Relaxed structures: P-3m1 Ti2O(10-10) on Pnma P2O5(100)

5 cells of Ti2O(10-10) on 2 of P2O5(100), with [0001] along [010]; the film is strained by +1.5% and −3.7% in the plane and +0.9% along its normal. The learned potential PET-MAD placed the film on the substrate, for up to three pairs of terminations. DFT then relaxed up to 6 Å on each side of the interface, with the rest of the substrate held and the rest of the film rigid, and the same atoms of each slab alone.

The interface (105 O, 32 P and 50 Ti atoms), relaxed in r2SCAN+rVV10:
187
Lattice="4.8876 0 0 0 14.1895 0 0 0 46.08" pbc="T T F"
O 3.651 6.561 6.738
O 3.651 13.655 6.738
P 3.666 5.934 8.032
P 3.666 13.029 8.032
O 0.006 4.971 8.314
O 2.451 4.96 8.33
O 0.006 12.065 8.314
O 2.451 12.054 8.33
O 3.665 2.228 8.438
O 3.665 9.322 8.438
P 1.223 4.912 9.321
O 3.667 6.874 9.316
P 1.223 12.006 9.321
O 3.667 13.969 9.316
P 3.665 1.339 9.574
P 3.665 8.433 9.574
O 1.217 3.374 9.672
O 1.217 10.468 9.672
O 1.219 5.878 10.395
O 1.219 12.973 10.395
O 0.008 1.429 10.565
O 2.433 1.428 10.563
O 0.008 8.523 10.565
O 2.433 8.523 10.563
P 1.22 2.371 10.882
P 1.22 9.466 10.882
O 3.665 4.155 11.233
O 3.665 11.25 11.233
O 1.221 2.894 12.239
O 1.221 9.989 12.239
P 3.666 4.648 12.601
P 3.666 11.743 12.601
O 2.451 5.58 12.949
O 4.88 5.58 12.949
O 2.451 12.675 12.949
O 4.88 12.675 12.949
O 3.666 1.127 13.032
O 3.666 8.222 13.032
O 3.666 3.616 13.78
O 3.666 10.711 13.78
P 1.222 5.626 13.929
P 1.222 12.721 13.929
P 3.666 2.079 14.113
P 3.666 9.174 14.113
O 1.222 0.068 14.262
O 1.222 7.163 14.262
O 1.222 4.675 15.01
O 1.222 11.77 15.01
O 0.007 2.032 15.093
O 2.437 2.032 15.093
O 0.007 9.127 15.093
O 2.437 9.127 15.093
P 1.222 1.107 15.434
P 1.222 8.202 15.434
O 3.666 6.475 15.762
O 3.666 13.57 15.762
O 1.222 0.62 16.803
O 1.222 7.714 16.803
P 3.666 5.988 17.132
P 3.666 13.082 17.132
O 2.451 5.062 17.472
O 4.88 5.062 17.472
O 2.451 12.157 17.472
O 4.88 12.157 17.472
O 3.666 2.42 17.555
O 3.666 9.515 17.555
O 3.666 7.026 18.303
O 3.666 14.121 18.303
P 1.222 5.016 18.452
P 1.222 12.111 18.452
P 3.666 1.468 18.636
P 3.666 8.563 18.636
O 1.222 3.479 18.785
O 1.222 10.574 18.785
O 1.222 5.967 19.534
O 1.222 13.062 19.534
O 0.007 1.515 19.617
O 2.437 1.515 19.617
O 0.007 8.61 19.617
O 2.437 8.61 19.617
P 1.224 9.529 19.949
P 1.215 2.445 19.973
O 3.741 4.298 20.532
O 1.185 2.939 21.33
O 1.243 10.033 21.306
O 3.666 13.065 21.371
O 3.698 8.174 21.901
P 3.604 4.36 21.979
O 3.77 10.752 22.241
O 2.364 5.314 22.349
P 3.888 12.345 22.597
O 4.774 5.181 22.734
O 3.371 3.079 22.756
P 3.673 9.317 22.782
O 1.146 7.241 23.078
O 0.444 12.389 23.243
O 4.231 0.806 23.402
P 1.231 5.638 23.354
O 2.365 9.387 23.672
O 2.884 12.447 23.798
O 4.8 9.253 23.921
P 3.779 2.056 24
P 1.219 8.426 24.084
P 1.438 12.481 24.484
O 4.827 2.99 24.681
O 1.467 5.348 24.765
O 2.571 2.042 24.924
O 1.327 11.211 25.283
O 1.304 13.738 25.252
O 1.43 7.973 25.454
P 0.002 3.187 26.403
Ti 2.132 2.327 26.786
O 3.681 13.841 26.949
Ti 1.254 5.205 27.159
Ti 1.383 10.955 27.26
Ti 1.752 13.834 27.252
Ti 1.444 8.214 27.383
Ti 4.208 1.154 28.146
Ti 4.033 12.438 28.226
Ti 3.823 3.981 28.325
Ti 3.925 6.776 28.287
Ti 3.92 9.619 28.31
O 0.321 5.334 29.036
O 0.493 13.877 29.006
O 0.332 8.178 29.106
O 0.393 11.025 29.098
O 0.331 2.53 29.237
Ti 1.824 1.158 29.71
Ti 1.672 3.944 29.841
Ti 1.711 6.732 29.824
Ti 1.795 12.422 29.817
Ti 1.723 9.595 29.884
Ti 4.04 13.875 30.748
Ti 3.963 2.505 30.809
Ti 3.987 5.348 30.824
Ti 3.987 8.187 30.823
Ti 4.019 11.037 30.802
O 0.471 1.089 31.602
O 0.442 3.935 31.626
O 0.456 6.767 31.607
O 0.455 9.606 31.624
O 0.484 12.466 31.597
Ti 1.776 2.515 32.441
Ti 1.788 5.354 32.445
Ti 1.786 8.182 32.449
Ti 1.794 11.033 32.441
Ti 1.817 13.885 32.399
Ti 4.037 1.084 33.339
Ti 4.037 3.922 33.339
Ti 4.037 6.76 33.339
Ti 4.037 9.597 33.339
Ti 4.037 12.435 33.339
O 0.464 2.53 34.186
O 0.464 5.368 34.186
O 0.464 8.206 34.186
O 0.464 11.044 34.186
O 0.464 13.882 34.186
Ti 1.801 1.121 35.031
Ti 1.801 3.959 35.031
Ti 1.801 6.796 35.031
Ti 1.801 9.634 35.031
Ti 1.801 12.472 35.031
Ti 4.072 2.522 35.881
Ti 4.072 5.36 35.881
Ti 4.072 8.198 35.881
Ti 4.072 11.036 35.881
Ti 4.072 13.874 35.881
O 0.534 1.113 36.728
O 0.534 3.951 36.728
O 0.534 6.788 36.728
O 0.534 9.626 36.728
O 0.534 12.464 36.728
Ti 1.895 2.544 37.7
Ti 1.895 5.382 37.7
Ti 1.895 8.22 37.7
Ti 1.895 11.058 37.7
Ti 1.895 13.896 37.7
Ti 4.271 1.115 38.421
Ti 4.271 3.953 38.421
Ti 4.271 6.791 38.421
Ti 4.271 9.629 38.421
Ti 4.271 12.467 38.421
O 0.504 2.534 39.09
O 0.504 5.372 39.09
O 0.504 8.21 39.09
O 0.504 11.048 39.09
O 0.504 13.886 39.09

The strained slab of P-3m1 Ti2O(10-10) alone (25 O and 50 Ti atoms), relaxed in r2SCAN+rVV10:
75
Lattice="4.8876 0 0 0 14.1895 0 0 0 25.6" pbc="T T F"
Ti 1.31 2.135 6.924
Ti 1.31 4.972 6.924
Ti 1.309 7.81 6.924
Ti 1.309 10.648 6.924
Ti 1.31 13.486 6.924
Ti 3.645 0.715 7.792
Ti 3.645 3.552 7.792
Ti 3.645 6.39 7.792
Ti 3.645 9.228 7.792
Ti 3.645 12.066 7.792
O 0.114 2.134 8.606
O 0.114 4.972 8.606
O 0.114 7.81 8.606
O 0.114 10.648 8.606
O 0.114 13.486 8.606
Ti 1.464 0.716 9.449
Ti 1.464 3.554 9.449
Ti 1.464 6.392 9.449
Ti 1.464 9.23 9.449
Ti 1.464 12.067 9.449
Ti 3.735 2.132 10.361
Ti 3.735 4.97 10.361
Ti 3.735 7.808 10.361
Ti 3.735 10.646 10.361
Ti 3.735 13.484 10.361
O 0.183 0.716 11.177
O 0.183 3.554 11.177
O 0.183 6.392 11.177
O 0.183 9.23 11.177
O 0.183 12.068 11.177
Ti 1.517 2.14 12.017
Ti 1.517 4.978 12.017
Ti 1.517 7.815 12.017
Ti 1.517 10.653 12.017
Ti 1.517 13.491 12.017
Ti 3.766 0.704 12.908
Ti 3.766 3.541 12.908
Ti 3.766 6.379 12.908
Ti 3.766 9.217 12.908
Ti 3.766 12.055 12.908
O 0.193 2.15 13.754
O 0.193 4.988 13.754
O 0.193 7.826 13.754
O 0.193 10.663 13.754
O 0.193 13.501 13.754
Ti 1.53 0.741 14.599
Ti 1.53 3.578 14.599
Ti 1.53 6.416 14.599
Ti 1.53 9.254 14.599
Ti 1.53 12.092 14.599
Ti 3.8 2.142 15.449
Ti 3.8 4.98 15.449
Ti 3.8 7.818 15.449
Ti 3.8 10.656 15.449
Ti 3.8 13.494 15.449
O 0.263 0.732 16.296
O 0.263 3.57 16.296
O 0.263 6.408 16.296
O 0.263 9.246 16.296
O 0.263 12.084 16.296
Ti 1.624 2.164 17.268
Ti 1.624 5.002 17.268
Ti 1.624 7.84 17.268
Ti 1.624 10.678 17.268
Ti 1.624 13.515 17.268
Ti 3.999 0.735 17.989
Ti 3.999 3.573 17.989
Ti 3.999 6.411 17.989
Ti 3.999 9.249 17.989
Ti 3.999 12.087 17.989
O 0.232 2.154 18.658
O 0.232 4.992 18.658
O 0.232 7.83 18.658
O 0.232 10.668 18.658
O 0.232 13.506 18.658

The interface (105 O, 32 P and 50 Ti atoms), relaxed in r2SCAN+rVV10:
187
Lattice="4.8876 0 0 0 14.1895 0 0 0 44.8" pbc="T T F"
O 3.651 6.561 6.599
O 3.651 13.655 6.599
P 3.666 5.934 7.892
P 3.666 13.029 7.892
O 0.006 4.971 8.174
O 2.451 4.96 8.191
O 0.006 12.065 8.174
O 2.451 12.054 8.191
O 3.665 2.228 8.299
O 3.665 9.322 8.299
P 1.223 4.912 9.181
O 3.667 6.874 9.176
P 1.223 12.006 9.181
O 3.667 13.969 9.176
P 3.665 1.339 9.435
P 3.665 8.433 9.435
O 1.217 3.374 9.533
O 1.217 10.468 9.533
O 1.219 5.878 10.256
O 1.219 12.973 10.256
O 0.008 1.429 10.425
O 2.433 1.428 10.424
O 0.008 8.523 10.425
O 2.433 8.523 10.424
P 1.22 2.371 10.743
P 1.22 9.466 10.743
O 3.665 4.155 11.093
O 3.665 11.25 11.093
O 1.221 2.894 12.1
O 1.221 9.989 12.1
P 3.666 4.648 12.462
P 3.666 11.743 12.462
O 2.451 5.58 12.81
O 4.88 5.58 12.81
O 2.451 12.675 12.81
O 4.88 12.675 12.81
O 3.666 1.127 12.893
O 3.666 8.222 12.893
O 3.666 3.616 13.641
O 3.666 10.711 13.641
P 1.222 5.626 13.79
P 1.222 12.721 13.79
P 3.666 2.079 13.974
P 3.666 9.174 13.974
O 1.222 0.068 14.123
O 1.222 7.163 14.123
O 1.222 4.675 14.871
O 1.222 11.77 14.871
O 0.007 2.032 14.954
O 2.437 2.032 14.954
O 0.007 9.127 14.954
O 2.437 9.127 14.954
P 1.222 1.107 15.295
P 1.222 8.202 15.295
O 3.666 6.475 15.623
O 3.666 13.57 15.623
O 1.222 0.62 16.664
O 1.222 7.714 16.664
P 3.666 5.988 16.992
P 3.666 13.082 16.992
O 2.451 5.062 17.333
O 4.88 5.062 17.333
O 2.451 12.157 17.333
O 4.88 12.157 17.333
O 3.666 2.42 17.416
O 3.666 9.515 17.416
O 3.666 7.026 18.164
O 3.666 14.121 18.164
P 1.222 5.016 18.313
P 1.222 12.111 18.313
P 3.666 1.468 18.497
P 3.666 8.563 18.497
O 1.222 3.479 18.646
O 1.222 10.574 18.646
O 1.222 5.967 19.394
O 1.222 13.062 19.394
O 0.007 1.515 19.477
O 2.437 1.515 19.477
O 0.007 8.61 19.477
O 2.437 8.61 19.477
P 1.222 2.445 19.827
P 1.222 9.541 19.823
O 3.673 11.353 20.146
O 3.675 4.106 20.157
O 1.224 2.931 21.199
O 1.22 10.048 21.187
P 3.665 4.659 21.504
P 3.655 11.859 21.511
O 2.447 5.602 21.779
O 4.863 5.628 21.793
O 2.436 12.793 21.839
O 3.67 8.333 21.917
O 4.866 12.797 21.872
O 3.692 1.192 22.067
O 3.657 3.698 22.75
O 3.615 10.831 22.695
P 1.219 5.74 22.762
O 1.253 7.322 22.914
P 1.221 12.835 22.852
P 3.679 9.289 23.001
P 3.706 2.17 23.132
O 1.25 0.198 23.18
O 1.209 4.901 23.935
O 0.073 9.283 23.916
O 2.501 9.149 24.042
O 1.22 11.914 23.961
O 0.078 2.163 24.089
O 2.514 2.09 24.17
P 1.225 8.252 24.196
P 1.267 1.181 24.415
O 1.105 7.489 25.42
O 1.193 0.527 25.725
O 3.717 0.608 26.5
O 3.747 3.406 26.537
O 3.763 6.256 26.541
O 3.766 11.935 26.522
O 3.767 9.107 26.561
Ti 4.847 13.347 27.202
Ti 4.837 2.024 27.284
Ti 4.803 4.824 27.259
Ti 0.01 7.691 27.273
Ti 4.818 10.528 27.294
Ti 2.357 0.577 27.888
Ti 2.341 11.949 27.947
Ti 2.321 3.424 27.96
Ti 2.383 6.253 27.952
Ti 2.369 9.107 27.981
O 3.677 1.995 28.938
O 3.684 4.848 28.942
O 3.697 7.682 28.95
O 3.693 13.375 28.91
O 3.685 10.525 28.954
Ti 0.187 0.583 29.76
Ti 0.155 3.431 29.802
Ti 0.181 6.262 29.79
Ti 0.171 9.106 29.806
Ti 0.166 11.95 29.79
Ti 2.42 1.995 30.606
Ti 2.423 4.835 30.619
Ti 2.43 7.676 30.619
Ti 2.423 10.523 30.623
Ti 2.427 13.358 30.601
O 3.755 0.591 31.473
O 3.747 3.425 31.494
O 3.754 6.264 31.483
O 3.751 9.107 31.491
O 3.752 11.945 31.488
Ti 0.21 2.028 32.325
Ti 0.21 4.866 32.325
Ti 0.21 7.704 32.325
Ti 0.21 10.542 32.325
Ti 0.21 13.38 32.325
Ti 2.463 0.563 33.21
Ti 2.463 3.401 33.21
Ti 2.463 6.239 33.21
Ti 2.463 9.077 33.21
Ti 2.463 11.915 33.21
O 3.798 2.004 34.05
O 3.798 4.842 34.05
O 3.798 7.68 34.05
O 3.798 10.517 34.05
O 3.798 13.355 34.05
Ti 0.233 0.593 34.875
Ti 0.233 3.431 34.875
Ti 0.233 6.269 34.875
Ti 0.233 9.107 34.875
Ti 0.233 11.945 34.875
Ti 2.523 1.998 35.775
Ti 2.523 4.836 35.775
Ti 2.523 7.674 35.775
Ti 2.523 10.512 35.775
Ti 2.523 13.35 35.775
O 3.856 0.586 36.599
O 3.856 3.424 36.599
O 3.856 6.262 36.599
O 3.856 9.1 36.599
O 3.856 11.938 36.599
Ti 0.305 2.01 37.453
Ti 0.305 4.848 37.453
Ti 0.305 7.686 37.453
Ti 0.305 10.524 37.453
Ti 0.305 13.362 37.453
Ti 2.669 0.587 38.289
Ti 2.669 3.425 38.289
Ti 2.669 6.262 38.289
Ti 2.669 9.1 38.289
Ti 2.669 11.938 38.289

The strained slab of P-3m1 Ti2O(10-10) alone (25 O and 50 Ti atoms), relaxed in r2SCAN+rVV10:
75
Lattice="4.8876 0 0 0 14.1895 0 0 0 25.6" pbc="T T F"
O 3.789 0.591 6.914
O 3.789 3.428 6.914
O 3.789 6.266 6.914
O 3.789 9.104 6.914
O 3.789 11.942 6.914
Ti 4.826 2.01 7.63
Ti 4.826 4.848 7.63
Ti 4.826 7.686 7.629
Ti 4.826 10.523 7.63
Ti 4.826 13.361 7.63
Ti 2.369 0.588 8.318
Ti 2.369 3.426 8.318
Ti 2.369 6.264 8.319
Ti 2.369 9.102 8.319
Ti 2.369 11.94 8.319
O 3.701 2.01 9.315
O 3.701 4.848 9.315
O 3.701 7.686 9.315
O 3.701 10.524 9.315
O 3.701 13.361 9.315
Ti 0.189 0.593 10.161
Ti 0.189 3.431 10.161
Ti 0.189 6.269 10.161
Ti 0.189 9.107 10.161
Ti 0.189 11.945 10.161
Ti 2.44 2.003 10.988
Ti 2.44 4.841 10.988
Ti 2.44 7.679 10.988
Ti 2.44 10.517 10.988
Ti 2.44 13.355 10.988
O 3.766 0.593 11.86
O 3.766 3.43 11.86
O 3.766 6.268 11.86
O 3.766 9.106 11.86
O 3.766 11.944 11.86
Ti 0.225 2.03 12.695
Ti 0.225 4.868 12.695
Ti 0.225 7.706 12.695
Ti 0.225 10.544 12.695
Ti 0.225 13.381 12.695
Ti 2.478 0.565 13.579
Ti 2.478 3.403 13.579
Ti 2.478 6.241 13.579
Ti 2.478 9.079 13.579
Ti 2.478 11.917 13.579
O 3.812 2.006 14.42
O 3.812 4.843 14.42
O 3.812 7.681 14.42
O 3.812 10.519 14.42
O 3.812 13.357 14.42
Ti 0.248 0.595 15.245
Ti 0.248 3.433 15.245
Ti 0.248 6.271 15.245
Ti 0.248 9.109 15.245
Ti 0.248 11.947 15.245
Ti 2.537 2 16.144
Ti 2.537 4.838 16.144
Ti 2.537 7.676 16.144
Ti 2.537 10.514 16.144
Ti 2.537 13.352 16.144
O 3.87 0.588 16.969
O 3.87 3.426 16.969
O 3.87 6.264 16.969
O 3.87 9.102 16.969
O 3.87 11.94 16.969
Ti 0.32 2.012 17.822
Ti 0.32 4.85 17.822
Ti 0.32 7.688 17.822
Ti 0.32 10.525 17.822
Ti 0.32 13.363 17.822
Ti 2.684 0.588 18.659
Ti 2.684 3.426 18.659
Ti 2.684 6.264 18.659
Ti 2.684 9.102 18.659
Ti 2.684 11.94 18.659
